Relaxed structures from a DFT study of one He atom in borophosphosilicate glass with three B and two P to 14 Si (modelled as Si28B6P4O75)

They can include metastable forms, forms that only their symmetry keeps from distorting, and reference structures, such as a clean host or a free molecule. Many lattices were held, and may come from another functional. Learned potentials proposed many of the starting structures, and made any amorphous part.

A cell of the film with one added He (6 B, 1 He, 75 O, 4 P and 28 Si atoms), relaxed in r2SCAN+rVV10:
114
Lattice="11.5217 0.0742 -0.0318 0.0749 11.6752 -0.374 -0.0308 -0.3733 11.58" pbc="T T T"
O 1.969 3.35 0.233
O 4.162 7.714 0.327
Si 8.462 8.131 0.273
O 6.273 11.086 0.279
Si 7.134 0.721 0.412
Si 3.548 3.67 0.402
O 1.814 6.668 0.392
O 3.719 10.445 0.353
Si 0.249 0.76 0.492
He 6.513 4.735 0.495
O 9.14 9.565 0.508
O 3.835 5.256 0.578
P 3.305 6.688 0.888
O 11.11 11.31 0.861
O 8.575 0.468 1.088
O 9.44 5.123 1.108
O 6.439 1.975 1.187
Si 5.003 10.792 1.247
Si 9.575 10.928 1.232
B 1.11 3.198 1.297
O 0.341 2.084 1.419
O 8.229 7.409 1.71
O 4.052 2.986 1.77
Si 5.225 2.005 2.26
O 1.087 4.156 2.269
Si 8.797 6.001 2.306
O 4.632 0.513 2.427
O 5.404 9.706 2.383
O 3.119 6.743 2.453
O 9.449 10.77 2.832
O 7.534 5.24 2.974
O 9.996 6.29 3.344
O 5.263 5.587 3.44
O 5.709 2.558 3.711
B 6.569 5.893 3.699
B 5.3 9.81 3.747
Si 1.435 4.02 3.844
Si 3.747 5.974 3.755
O 2.893 4.663 4.101
O 11.348 0.5 4.186
O 1.54 2.457 4.213
Si 10.285 11.086 4.174
O 4.174 10.368 4.287
O 6.922 6.865 4.571
O 6.301 9.387 4.562
O 0.331 4.814 4.706
O 10.978 9.732 4.746
Si 10.539 5.829 4.788
O 3.571 6.997 5.035
Si 0.949 1.218 5.055
O 6.917 0.993 5.172
P 5.751 2.055 5.191
O 4.447 1.222 5.348
Si 7.154 8.255 5.322
O 8.716 8.613 5.269
O 2.102 0.175 5.454
O 9.36 4.996 5.498
O 10.934 7.179 5.595
Si 3.65 -0.16 5.688
O 9.237 -0.021 5.707
Si 10.261 8.644 5.713
O 8.802 2.53 6.225
O 5.926 3.093 6.19
Si 8.171 1.056 6.254
O 0.251 1.814 6.379
O 5.264 5.758 6.498
P 4.105 6.64 6.48
Si 9.177 4.003 6.763
O 3.967 11.076 6.841
O 6.788 8.222 6.906
O 4.399 8.038 7.117
O 10.413 9.118 7.246
O 2.865 6.062 7.251
O 1.744 3.705 7.433
Si 0.364 2.903 7.547
O 10.641 3.983 7.492
O 7.579 0.562 7.656
O 8.091 4.665 7.731
B 5.702 8.058 7.701
Si 2.727 4.726 8.197
O 10.88 -0.129 8.529
O 4.112 3.995 8.475
Si 10.238 10.095 8.494
O 6.011 10.712 8.483
Si 4.514 -0.201 8.65
O 4.77 1.397 8.623
O 8.685 10.364 8.86
Si 7.389 -0.241 9.038
O 9.392 1.874 8.958
O 0.39 2.024 8.951
O 5.768 7.919 9.034
Si 7.528 4.551 9.232
P 10.657 1.233 9.286
Si 4.961 2.868 9.253
O 6.492 3.325 9.363
O 3.576 11.019 9.44
O 2.08 5.178 9.6
O 6.797 5.914 9.687
O 11.08 9.502 9.731
B 6.563 7.237 9.91
O 0.498 7.279 9.881
B 0.656 8.629 9.971
O 8.808 4.335 10.203
O 1.88 9.144 10.265
O 7.258 0.621 10.411
Si 1.032 5.925 10.559
O 4.339 2.734 10.748
Si 2.741 10.444 10.691
O 10.794 0.891 10.782
O 11.317 5.007 10.836
O 9.449 6.798 11.024
O 7.085 7.912 10.978
Si 9.74 5.203 11.166
O 1.663 -0.056 11.553

A cell of the film with one added He (6 B, 1 He, 75 O, 4 P and 28 Si atoms), relaxed in r2SCAN+rVV10:
114
Lattice="11.4951 -0.2187 0.25 -0.2227 11.9696 -0.2084 0.2532 -0.2089 11.893" pbc="T T T"
B 1.717 1.519 0.133
O 1.955 2.853 0.337
O 4.751 7.107 0.276
He 10.968 5.185 0.414
O 6.51 5.236 0.526
O 3.908 4.627 0.638
O 5.241 9.611 0.933
O 11.279 10.06 0.868
Si 5.045 5.714 1.034
O 1.034 0.769 1.053
O 4.561 1.401 1.114
O 8.595 3.715 1.192
Si 2.713 3.805 1.392
Si 0.614 11.315 1.565
O 2.034 10.708 2.035
O 1.717 4.823 2.119
B 4.426 2.036 2.338
O 6.375 11.601 2.295
Si 5.677 10.154 2.384
O 7.872 1.746 2.511
O 3.425 2.909 2.551
P 8.48 3.183 2.64
O 5.065 5.928 2.624
O 10.002 2.848 2.916
O 6.755 9.169 3.111
O 11.175 11.23 3.118
Si 6.693 0.986 3.338
O 5.325 1.823 3.33
O 4.36 10.371 3.267
Si 2.791 10.642 3.474
O 8.637 10.562 3.536
O 7.782 4.026 3.595
Si 1.467 5.416 3.591
O 1.937 6.962 3.604
B 7.976 9.361 3.713
O 0.576 2.387 3.906
O 11.381 5.173 4.131
Si 9.944 11.32 4.119
Si 5.156 6.321 4.186
P 10.633 2.288 4.278
O 2.774 0.109 4.401
O 4.301 7.685 4.447
O 2.239 9.417 4.37
O 9.839 0.96 4.541
O 8.54 8.38 4.479
O 6.66 6.57 4.642
Si 2.707 7.903 4.663
O 2.234 4.629 4.778
O 7.083 0.817 4.914
O 4.552 5.135 5.091
O 9.14 5.867 5.163
O 10.057 3.284 5.346
Si 8.049 7.034 5.261
Si 10.398 4.919 5.371
B 3.404 4.523 5.485
O 10.28 10.689 5.561
B 2.738 0.371 5.744
O 2.325 7.471 6.169
P 6.305 0.833 6.284
O 2.19 1.508 6.255
O 5.083 1.615 6.316
O 5.845 11.271 6.323
O 2.925 11.329 6.374
O 3.408 3.846 6.664
O 11.081 5.234 6.787
O 7.903 7.396 6.829
O 8.07 10.171 7.026
Si 9.598 10.726 7.022
O 7.388 1.26 7.322
Si 2.406 2.737 7.276
Si 6.512 10.318 7.462
O 0.959 3.424 7.563
O 5.615 8.995 7.588
O 9.814 0.321 7.689
B 2.604 11.368 7.693
Si 0.38 4.9 7.841
Si 2.169 7.362 7.769
O 10.468 9.792 7.996
O 1.312 11.122 8.068
O 1.574 5.927 8.183
O 1.124 8.503 8.224
Si 8.705 1.324 8.298
Si 7.765 6.838 8.328
O 9.15 2.852 8.38
O 8.399 5.365 8.384
O 3.61 7.546 8.473
Si 0.39 9.892 8.501
O 3.524 11.725 8.632
O 2.957 2.25 8.721
O 6.192 6.769 8.76
Si 5.116 7.991 8.779
O 6.432 11.023 8.897
Si 9.224 4.248 9.197
O 10.787 4.642 9.301
O 8.544 7.868 9.328
Si 3.48 1.102 9.714
O 8.388 0.806 9.805
O 0.067 10.038 10.09
Si 7.362 11.466 10.129
O 5.201 8.692 10.251
O 4.872 1.534 10.395
O 8.343 10.25 10.537
O 8.544 4.124 10.645
Si 8.542 8.649 10.746
O 2.392 0.728 10.866
O 0.891 7.961 11.35
O 6.637 -0.069 11.56
O 9.935 8.422 11.555
P 11.453 8.851 11.569
Si 5.766 1.289 11.707
O 7.356 8.039 11.651
Si 5.742 8.253 11.722
O 6.787 2.513 11.838
Si 7.699 3.815 11.957

A cell of the film with one added He (6 B, 1 He, 75 O, 4 P and 28 Si atoms), relaxed in r2SCAN+rVV10:
114
Lattice="11.4951 -0.2187 0.25 -0.2227 11.9696 -0.2084 0.2532 -0.2089 11.893" pbc="T T T"
B 1.718 1.515 0.135
O 1.959 2.848 0.34
O 4.748 7.106 0.279
O 6.509 5.237 0.53
O 3.906 4.627 0.643
O 5.238 9.611 0.934
O 11.272 10.062 0.872
Si 5.043 5.714 1.037
O 1.032 0.768 1.055
O 4.559 1.403 1.117
O 8.597 3.715 1.19
Si 2.712 3.804 1.395
Si 0.611 11.315 1.569
O 2.031 10.707 2.037
O 1.712 4.819 2.121
B 4.425 2.037 2.342
O 6.373 11.602 2.296
Si 5.675 10.155 2.385
O 7.869 1.748 2.51
O 3.423 2.909 2.556
P 8.48 3.184 2.638
O 5.064 5.93 2.628
O 10.001 2.846 2.917
O 6.752 9.17 3.112
O 11.173 11.23 3.122
Si 6.691 0.986 3.338
O 5.323 1.823 3.333
O 4.357 10.371 3.268
Si 2.788 10.642 3.475
O 8.635 10.562 3.537
O 7.782 4.03 3.592
Si 1.464 5.414 3.593
O 1.935 6.96 3.604
B 7.974 9.361 3.714
O 0.573 2.387 3.91
O 11.377 5.173 4.134
Si 9.942 11.319 4.121
Si 5.152 6.322 4.19
P 10.63 2.287 4.28
O 2.771 0.108 4.402
O 2.235 9.416 4.37
O 9.835 0.959 4.543
O 4.297 7.685 4.451
O 8.536 8.38 4.48
O 6.656 6.57 4.647
Si 2.703 7.903 4.663
O 2.23 4.629 4.78
O 7.082 0.817 4.915
O 4.548 5.134 5.094
O 9.136 5.867 5.165
O 10.052 3.284 5.346
Si 8.046 7.034 5.263
Si 10.393 4.919 5.372
B 3.4 4.522 5.488
O 10.276 10.689 5.564
B 2.735 0.37 5.745
O 2.318 7.473 6.17
P 6.302 0.832 6.284
O 2.187 1.507 6.257
O 5.081 1.614 6.316
O 5.843 11.271 6.323
O 2.922 11.328 6.376
O 3.405 3.845 6.666
O 11.077 5.233 6.789
O 7.901 7.398 6.831
O 8.067 10.172 7.03
Si 9.595 10.727 7.026
O 7.385 1.26 7.323
Si 2.402 2.736 7.279
Si 6.509 10.319 7.464
O 0.955 3.424 7.565
O 5.611 8.996 7.59
O 9.812 0.321 7.691
B 2.602 11.367 7.695
Si 0.376 4.899 7.842
Si 2.164 7.362 7.769
O 10.466 9.793 7.999
O 1.311 11.121 8.071
O 1.57 5.926 8.182
O 1.12 8.503 8.228
Si 8.702 1.325 8.299
Si 7.762 6.839 8.329
O 9.146 2.853 8.381
O 8.395 5.366 8.384
O 3.607 7.545 8.473
Si 0.388 9.893 8.504
O 3.523 11.725 8.633
O 2.952 2.249 8.724
O 6.189 6.769 8.761
Si 5.112 7.991 8.78
O 6.426 11.024 8.899
Si 9.22 4.249 9.197
O 10.783 4.642 9.302
O 8.541 7.868 9.33
Si 3.477 1.101 9.716
O 8.385 0.806 9.806
O 0.063 10.039 10.093
Si 7.357 11.468 10.13
O 5.196 8.691 10.253
O 4.869 1.536 10.397
O 8.338 10.251 10.538
O 8.539 4.126 10.644
Si 8.537 8.65 10.747
O 2.39 0.723 10.868
He 1.472 5.195 11.091
O 0.886 7.964 11.355
O 6.634 -0.067 11.562
O 9.929 8.424 11.558
P 11.447 8.853 11.573
Si 5.763 1.291 11.709
O 7.351 8.039 11.651
Si 5.738 8.253 11.723
O 6.785 2.514 11.84
Si 7.697 3.816 11.959

A cell of the film with one added He (6 B, 1 He, 75 O, 4 P and 28 Si atoms), relaxed in r2SCAN+rVV10:
114
Lattice="11.4951 -0.2187 0.25 -0.2227 11.9696 -0.2084 0.2532 -0.2089 11.893" pbc="T T T"
B 1.713 1.518 0.134
O 1.954 2.852 0.336
O 4.747 7.113 0.281
O 6.504 5.24 0.525
O 3.901 4.634 0.637
O 5.236 9.616 0.938
O 11.28 10.061 0.866
Si 5.039 5.718 1.034
O 1.033 0.77 1.058
O 4.561 1.402 1.12
O 8.588 3.716 1.19
Si 2.708 3.809 1.39
Si 0.612 11.314 1.567
O 2.031 10.705 2.038
O 1.708 4.823 2.117
B 4.422 2.039 2.342
O 6.37 11.604 2.304
Si 5.672 10.157 2.39
O 7.86 1.752 2.512
O 3.422 2.916 2.55
P 8.472 3.188 2.638
O 5.061 5.926 2.626
O 9.994 2.85 2.915
O 6.749 9.17 3.115
O 11.17 11.227 3.118
Si 6.685 0.99 3.344
O 5.315 1.824 3.339
O 4.355 10.372 3.273
Si 2.785 10.642 3.478
O 8.633 10.56 3.536
O 7.777 4.035 3.593
Si 1.461 5.415 3.591
O 1.931 6.961 3.605
B 7.972 9.36 3.716
O 0.568 2.388 3.903
O 11.375 5.172 4.134
Si 9.939 11.319 4.119
Si 5.152 6.32 4.188
P 10.626 2.288 4.276
O 2.764 0.109 4.402
O 4.296 7.684 4.446
O 2.234 9.416 4.374
O 9.832 0.959 4.538
O 8.536 8.379 4.479
O 6.655 6.569 4.646
Si 2.702 7.902 4.664
O 2.231 4.627 4.775
O 7.078 0.824 4.92
O 4.548 5.134 5.095
O 9.136 5.866 5.17
O 10.05 3.283 5.346
Si 8.045 7.034 5.264
Si 10.393 4.917 5.374
B 3.398 4.523 5.486
O 10.274 10.692 5.562
B 2.728 0.373 5.744
O 2.323 7.467 6.17
P 6.301 0.841 6.29
O 2.182 1.511 6.254
O 5.082 1.627 6.325
O 5.838 11.28 6.33
O 2.919 11.333 6.375
O 3.4 3.848 6.666
O 11.079 5.229 6.79
O 7.898 7.401 6.832
O 8.062 10.177 7.026
Si 9.592 10.728 7.024
O 7.387 1.265 7.328
Si 2.402 2.737 7.28
Si 6.506 10.325 7.467
O 0.955 3.423 7.574
O 5.608 9.003 7.593
O 9.812 0.322 7.693
B 2.594 11.366 7.693
Si 0.377 4.9 7.846
Si 2.166 7.363 7.77
O 10.46 9.79 7.995
O 1.3 11.125 8.063
O 1.569 5.929 8.186
O 1.122 8.506 8.22
Si 8.705 1.328 8.302
Si 7.762 6.843 8.331
O 9.151 2.856 8.382
O 8.396 5.369 8.384
O 3.607 7.547 8.477
Si 0.383 9.892 8.499
O 3.513 11.713 8.637
O 2.958 2.242 8.72
He 5.825 3.815 8.842
O 6.191 6.778 8.766
Si 5.111 7.997 8.784
O 6.43 11.028 8.903
Si 9.221 4.253 9.198
O 10.784 4.648 9.306
O 8.544 7.87 9.332
Si 3.473 1.093 9.716
O 8.389 0.811 9.809
O 0.061 10.035 10.088
Si 7.363 11.472 10.133
O 5.194 8.698 10.256
O 4.865 1.518 10.4
O 8.344 10.254 10.538
O 8.537 4.129 10.644
Si 8.539 8.653 10.749
O 2.38 0.726 10.866
O 0.885 7.958 11.348
O 6.643 -0.066 11.569
O 9.93 8.425 11.561
P 11.449 8.85 11.569
Si 5.763 1.287 11.711
O 7.35 8.047 11.652
Si 5.736 8.259 11.725
O 6.776 2.519 11.832
Si 7.692 3.818 11.955

A cell of the film with one added He (6 B, 1 He, 75 O, 4 P and 28 Si atoms), relaxed in r2SCAN+rVV10:
114
Lattice="11.4951 -0.2187 0.25 -0.2227 11.9696 -0.2084 0.2532 -0.2089 11.893" pbc="T T T"
B 1.718 1.515 0.131
O 1.957 2.851 0.332
O 4.748 7.109 0.281
O 6.507 5.238 0.528
O 3.904 4.629 0.647
O 5.242 9.614 0.932
O 11.28 10.058 0.868
Si 5.042 5.716 1.039
O 1.034 0.769 1.053
O 4.561 1.404 1.114
O 8.594 3.717 1.189
Si 2.708 3.803 1.392
Si 0.614 11.314 1.565
O 2.034 10.706 2.034
O 1.706 4.817 2.118
B 4.422 2.036 2.339
O 6.372 11.603 2.3
Si 5.676 10.155 2.385
O 7.865 1.751 2.51
O 3.417 2.905 2.552
P 8.477 3.187 2.637
O 5.066 5.929 2.63
O 9.998 2.849 2.915
O 6.754 9.169 3.11
O 11.173 11.229 3.117
Si 6.689 0.989 3.339
O 5.319 1.824 3.332
O 4.358 10.367 3.266
Si 2.789 10.639 3.474
O 8.637 10.561 3.535
O 7.78 4.034 3.591
Si 1.465 5.413 3.591
O 1.939 6.957 3.601
B 7.976 9.36 3.711
O 0.572 2.388 3.904
O 11.379 5.174 4.136
Si 9.943 11.319 4.118
Si 5.154 6.321 4.192
P 10.629 2.288 4.277
O 2.771 0.105 4.4
O 2.236 9.413 4.369
O 9.835 0.959 4.539
O 4.299 7.685 4.452
O 8.539 8.379 4.476
O 6.657 6.57 4.65
Si 2.704 7.9 4.662
O 2.234 4.625 4.775
O 7.081 0.823 4.915
O 4.55 5.134 5.096
O 9.138 5.866 5.167
O 10.053 3.283 5.346
Si 8.049 7.035 5.263
Si 10.395 4.918 5.374
B 3.401 4.519 5.486
O 10.279 10.691 5.561
B 2.734 0.367 5.743
O 2.318 7.468 6.168
P 6.304 0.837 6.286
O 2.184 1.504 6.252
O 5.083 1.619 6.321
O 5.846 11.275 6.325
O 2.926 11.328 6.374
O 3.403 3.841 6.664
O 11.079 5.23 6.791
O 7.907 7.402 6.83
O 8.069 10.174 7.026
Si 9.599 10.728 7.023
O 7.389 1.263 7.324
Si 2.402 2.731 7.276
Si 6.512 10.321 7.464
O 0.956 3.42 7.566
O 5.613 9 7.588
O 9.815 0.323 7.689
B 2.605 11.362 7.693
Si 0.38 4.897 7.844
Si 2.168 7.359 7.768
O 10.468 9.793 7.996
O 1.313 11.117 8.067
O 1.576 5.922 8.183
O 1.122 8.498 8.225
Si 8.706 1.327 8.299
Si 7.769 6.843 8.328
O 9.15 2.855 8.382
O 8.403 5.37 8.383
O 3.611 7.543 8.469
Si 0.39 9.888 8.501
O 3.526 11.715 8.634
O 2.952 2.237 8.718
O 6.197 6.775 8.76
Si 5.115 7.993 8.778
O 6.433 11.024 8.899
Si 9.224 4.251 9.198
O 10.788 4.642 9.306
O 8.548 7.871 9.329
He 4.389 4.652 9.578
Si 3.479 1.094 9.713
O 8.391 0.807 9.806
O 0.065 10.033 10.09
Si 7.363 11.469 10.131
O 5.196 8.691 10.252
O 4.871 1.531 10.393
O 8.343 10.252 10.54
O 8.539 4.131 10.643
Si 8.541 8.651 10.748
O 2.392 0.721 10.866
O 0.885 7.955 11.352
O 6.639 -0.065 11.562
O 7.352 8.039 11.648
O 9.931 8.423 11.56
P 11.45 8.848 11.571
Si 5.765 1.291 11.706
Si 5.739 8.254 11.722
O 6.784 2.517 11.833
Si 7.696 3.819 11.956

A cell of the film with one added He (6 B, 1 He, 75 O, 4 P and 28 Si atoms), relaxed in r2SCAN+rVV10:
114
Lattice="11.4951 -0.2187 0.25 -0.2227 11.9696 -0.2084 0.2532 -0.2089 11.893" pbc="T T T"
B 1.706 1.539 0.137
O 1.943 2.872 0.347
O 4.747 7.128 0.273
O 6.505 5.257 0.532
O 3.9 4.648 0.633
O 5.234 9.632 0.932
O 11.277 10.07 0.874
Si 5.036 5.735 1.032
O 1.026 0.783 1.054
O 4.55 1.427 1.113
O 8.597 3.731 1.175
Si 2.706 3.83 1.393
Si 0.613 11.329 1.568
O 2.037 10.726 2.034
O 1.712 4.852 2.117
He 9.381 6.581 2.05
B 4.422 2.063 2.338
O 6.373 11.626 2.289
Si 5.676 10.178 2.381
O 7.873 1.77 2.504
O 3.423 2.939 2.554
P 8.484 3.206 2.625
O 5.047 5.949 2.623
O 10.005 2.869 2.902
O 6.755 9.194 3.105
O 11.18 11.24 3.126
Si 6.692 1.01 3.331
O 5.327 1.852 3.323
O 4.361 10.396 3.268
O 8.637 10.585 3.534
Si 2.792 10.667 3.474
O 7.789 4.057 3.577
Si 1.462 5.447 3.589
O 1.931 6.992 3.603
B 7.976 9.384 3.709
O 0.578 2.416 3.896
O 11.375 5.203 4.128
Si 9.945 11.34 4.12
Si 5.149 6.345 4.183
P 10.635 2.311 4.267
O 2.775 0.136 4.395
O 4.297 7.71 4.447
O 2.24 9.446 4.375
O 9.844 0.982 4.533
O 8.538 8.403 4.474
O 6.657 6.593 4.627
Si 2.703 7.931 4.663
O 2.23 4.66 4.776
O 7.082 0.841 4.907
O 4.549 5.161 5.095
O 9.133 5.889 5.163
O 10.055 3.307 5.334
Si 8.043 7.056 5.254
Si 10.392 4.942 5.366
B 3.397 4.553 5.487
O 10.271 10.712 5.566
B 2.734 0.403 5.737
O 2.18 1.541 6.241
O 2.32 7.496 6.169
P 6.298 0.858 6.274
O 5.077 1.641 6.301
O 5.838 11.296 6.314
O 2.924 11.367 6.373
O 3.399 3.873 6.664
O 11.074 5.254 6.783
O 7.887 7.422 6.821
O 8.058 10.196 7.028
Si 9.587 10.751 7.027
O 7.378 1.286 7.316
Si 2.397 2.762 7.272
Si 6.499 10.345 7.459
O 0.95 3.448 7.566
O 5.602 9.022 7.586
O 9.803 0.346 7.69
B 2.593 11.393 7.689
Si 0.37 4.924 7.84
Si 2.159 7.388 7.767
O 10.452 9.818 8.008
O 1.297 11.147 8.049
O 1.563 5.952 8.181
O 1.111 8.528 8.219
Si 8.693 1.351 8.295
Si 7.751 6.863 8.32
O 9.14 2.878 8.374
O 8.39 5.391 8.374
O 3.598 7.574 8.476
Si 0.381 9.918 8.5
O 3.506 11.736 8.64
O 2.95 2.263 8.712
O 6.179 6.792 8.752
Si 5.105 8.017 8.777
O 6.414 11.054 8.891
Si 9.212 4.275 9.19
O 10.775 4.668 9.298
O 8.528 7.893 9.321
Si 3.466 1.12 9.713
O 8.372 0.834 9.801
O 0.078 10.064 10.094
Si 7.346 11.494 10.123
O 5.196 8.715 10.249
O 4.858 1.555 10.394
O 8.327 10.276 10.527
O 8.524 4.152 10.633
Si 8.53 8.676 10.738
O 2.376 0.755 10.864
O 0.872 7.97 11.346
O 9.925 8.456 11.544
O 6.624 -0.046 11.558
O 7.35 8.064 11.649
P 11.447 8.87 11.567
Si 5.753 1.313 11.705
Si 5.736 8.275 11.72
O 6.776 2.536 11.834
Si 7.69 3.837 11.952

A cell of the film with one added He (6 B, 1 He, 75 O, 4 P and 28 Si atoms), relaxed in r2SCAN+rVV10:
114
Lattice="11.4951 -0.2187 0.25 -0.2227 11.9696 -0.2084 0.2532 -0.2089 11.893" pbc="T T T"
B 1.719 1.489 0.138
O 1.95 2.825 0.341
O 4.733 7.089 0.295
He 9.636 0.601 0.537
O 6.495 5.217 0.51
O 3.895 4.607 0.653
O 5.229 9.593 0.946
O 11.289 10.024 0.876
Si 5.036 5.692 1.04
O 1.039 0.738 1.058
O 4.559 1.376 1.125
O 8.578 3.708 1.212
Si 2.701 3.779 1.399
Si 0.617 11.285 1.573
O 2.037 10.681 2.047
O 1.698 4.79 2.126
O 6.376 11.576 2.312
B 4.412 2.005 2.351
Si 5.673 10.13 2.398
O 7.84 1.74 2.526
O 3.411 2.88 2.558
O 5.083 5.897 2.631
P 8.46 3.171 2.657
O 9.981 2.823 2.927
O 6.748 9.139 3.119
O 11.171 11.203 3.12
O 4.359 10.35 3.286
Si 6.675 0.961 3.356
O 5.296 1.78 3.353
O 8.637 10.523 3.537
Si 2.787 10.613 3.488
O 7.77 4.017 3.617
Si 1.449 5.383 3.599
O 1.92 6.928 3.612
B 7.971 9.326 3.72
O 0.559 2.357 3.909
O 11.363 5.14 4.142
Si 9.939 11.288 4.12
Si 5.15 6.289 4.194
P 10.616 2.257 4.284
O 2.761 0.076 4.419
O 4.29 7.652 4.444
O 2.234 9.383 4.376
O 9.824 0.927 4.541
O 8.53 8.347 4.49
O 6.645 6.544 4.678
Si 2.697 7.869 4.667
O 2.216 4.596 4.785
O 7.071 0.793 4.93
O 4.536 5.099 5.086
O 9.129 5.836 5.186
Si 8.041 7.006 5.283
O 10.043 3.25 5.358
Si 10.385 4.885 5.385
B 3.389 4.49 5.487
O 10.275 10.662 5.563
B 2.723 0.333 5.762
O 2.322 7.437 6.175
P 6.296 0.805 6.302
O 2.182 1.472 6.277
O 5.074 1.587 6.341
O 5.836 11.243 6.339
O 2.9 11.284 6.39
O 3.4 3.815 6.667
O 11.075 5.197 6.799
O 7.906 7.376 6.851
O 8.066 10.148 7.034
Si 9.596 10.701 7.026
O 7.383 1.23 7.338
Si 2.403 2.708 7.289
Si 6.51 10.291 7.475
O 0.955 3.393 7.578
O 5.614 8.967 7.601
O 9.814 0.296 7.692
B 2.597 11.337 7.713
Si 2.167 7.332 7.774
Si 0.377 4.869 7.853
O 10.469 9.766 7.995
O 1.312 11.095 8.112
O 1.57 5.898 8.19
O 1.124 8.475 8.228
Si 8.704 1.296 8.308
Si 7.765 6.812 8.348
O 9.148 2.824 8.39
O 8.397 5.338 8.4
O 3.609 7.514 8.479
Si 0.383 9.859 8.514
O 3.53 11.706 8.634
O 2.961 2.23 8.735
O 6.192 6.744 8.779
Si 5.112 7.964 8.791
O 6.431 10.992 8.912
Si 9.224 4.219 9.209
O 10.786 4.612 9.315
O 8.547 7.836 9.353
Si 3.484 1.079 9.722
O 8.392 0.773 9.814
O 0.039 9.988 10.099
Si 7.363 11.438 10.141
O 5.187 8.666 10.263
O 4.877 1.508 10.405
O 8.34 10.22 10.552
O 8.545 4.091 10.656
Si 8.533 8.62 10.77
O 2.398 0.698 10.873
O 0.868 7.912 11.358
O 6.64 -0.094 11.574
O 9.916 8.393 11.597
P 11.438 8.809 11.586
Si 5.766 1.262 11.72
O 7.339 8.015 11.666
Si 5.726 8.232 11.736
O 6.786 2.487 11.852
Si 7.691 3.794 11.965

A cell of the film with one added He (6 B, 1 He, 75 O, 4 P and 28 Si atoms), relaxed in r2SCAN+rVV10:
114
Lattice="11.787 -0.1262 0.1582 -0.1263 11.8653 0.0899 0.1592 0.0905 11.5547" pbc="T T T"
Si 10.94 9.62 0.248
Si 3.95 11.693 0.228
O 9.71 10.624 0.493
O 4.928 1.122 0.586
Si 5.154 2.699 0.557
He 10.703 5.442 0.598
O 8.362 0.904 0.797
O 1.593 3.446 0.921
O 8.473 3.251 1.192
Si 5.635 7.269 1.319
O 3.841 10.694 1.486
B 8.634 1.946 1.628
O 4.609 8.461 1.599
O 11.271 8.808 1.59
O 4.983 5.853 1.823
O 0.045 0.171 1.867
O 5.395 3.406 2.026
O 7.055 7.581 1.99
B 4.171 9.6 2.215
P 2.227 3.162 2.334
O 2.957 1.914 2.452
O 3.154 4.45 2.569
P 4.743 4.633 2.765
B 8.125 7.346 2.788
O 8.987 1.752 2.914
B 11.514 8.793 2.907
O 8.573 6.08 2.985
O 1.056 3.36 3.321
O 0.107 7.749 3.316
O 8.767 8.404 3.403
O 8.328 11.025 3.544
P 11.677 11.466 3.501
O 4.017 9.633 3.583
O 10.463 4.373 3.67
O 11.427 9.922 3.725
Si 9.094 0.551 3.982
O 5.153 4.798 4.142
O 1.198 11.85 4.142
Si 9.337 5.406 4.24
O 6.491 9.208 4.225
Si 8.053 9.592 4.245
O 10.683 0.266 4.297
Si 0.067 4.22 4.288
O 0.77 5.628 4.7
Si 5.037 9.519 4.831
Si 11.736 6.916 4.919
O 10.175 6.502 5.118
O 8.251 4.674 5.164
O 8.363 1.045 5.302
Si 1.767 0.049 5.625
O 3.255 0.661 5.72
O 11.5 3.208 5.746
O 5.141 10.889 5.657
O 8.571 9.722 5.775
O 0.442 8.032 5.909
O 4.618 8.367 5.873
O 5.829 1.471 6.123
Si 4.713 0.323 6.337
O 1.545 10.427 6.328
O 0.74 1.035 6.356
Si 7.404 1.445 6.532
Si 7.783 4.449 6.692
Si 0.432 2.552 6.799
O 6.281 5.004 6.909
Si 1.183 8.991 6.974
B 8.543 9.091 6.993
O 7.839 2.889 7.059
O 1.825 3.31 7.108
O 8.55 7.734 7.066
O 2.531 8.25 7.433
Si 4.135 8.186 7.407
O 7.619 0.336 7.68
O 8.793 5.225 7.678
O 4.566 0.042 7.924
O 4.616 6.767 7.943
O 4.039 4.213 8.11
Si 5.234 5.294 8.086
O 8.518 9.804 8.152
O 10.234 -0.002 8.291
O 11.313 2.37 8.296
Si 8.966 6.706 8.26
O 0.204 9.147 8.252
Si 2.456 4.067 8.362
O 4.736 9.33 8.397
O 1.747 5.527 8.583
Si 8.579 11.355 8.601
O 10.495 6.887 8.72
Si 4.185 10.7 9.063
O 0.893 0.569 9.222
Si 11.176 1.004 9.164
O 2.581 10.555 9.298
O 5.991 5.237 9.519
O 7.989 6.968 9.529
Si 11.467 7.918 9.485
O 2.179 3.247 9.759
B 1.662 6.131 9.816
O 0.93 7.254 9.995
O 8.906 3.457 10.175
O 8.226 11.502 10.174
Si 1.628 11.461 10.259
Si 6.914 6.192 10.427
O 4.841 11.05 10.508
O 10.499 1.103 10.629
O 10.646 8.648 10.662
O 2.322 5.572 10.902
Si 2.598 3.986 11.139
O 0.663 10.514 11.109
O 2.765 0.386 11.175
Si 9.342 0.148 11.261
O 6.678 2.978 11.256
P 8.056 3.72 11.322
O 6.018 7.222 11.281
O 4.145 3.651 11.422
O 7.666 5.228 11.537
